Relaxed structures from a DFT study of gaseous GaFI2; name: fluorodiiodogallium

They can include metastable forms and fragments. An ion may have rearranged or come apart. Learned potentials proposed many of the starting structures.

The neutral form of GaFI2 (1 F, 1 Ga and 2 I atoms, singlet), relaxed in ωB97X-D3(BJ):
4
pbc="F F F"
Ga 0.034 -0.073 -0.088
F 0.503 -1.138 -1.39
I 0.028 2.31 -0.552
I -0.564 -1.099 2.031

The cation of GaFI2 (1 F, 1 Ga and 2 I atoms, charge +1, doublet), relaxed in ωB97X-D3(BJ):
4
pbc="F F F"
Ga 0.466 -0.132 0.013
F 2.102 -0.593 0.054
I -0.939 1.67 0.926
I -1.628 -0.945 -0.993

The anion of GaFI2 (1 F, 1 Ga and 2 I atoms, charge -1, doublet), relaxed in ωB97X-D3(BJ):
4
pbc="F F F"
Ga 0.495 0.172 0.403
F 1.465 -0.86 -0.729
I -0.583 2.051 -1.054
I -1.377 -1.363 1.381
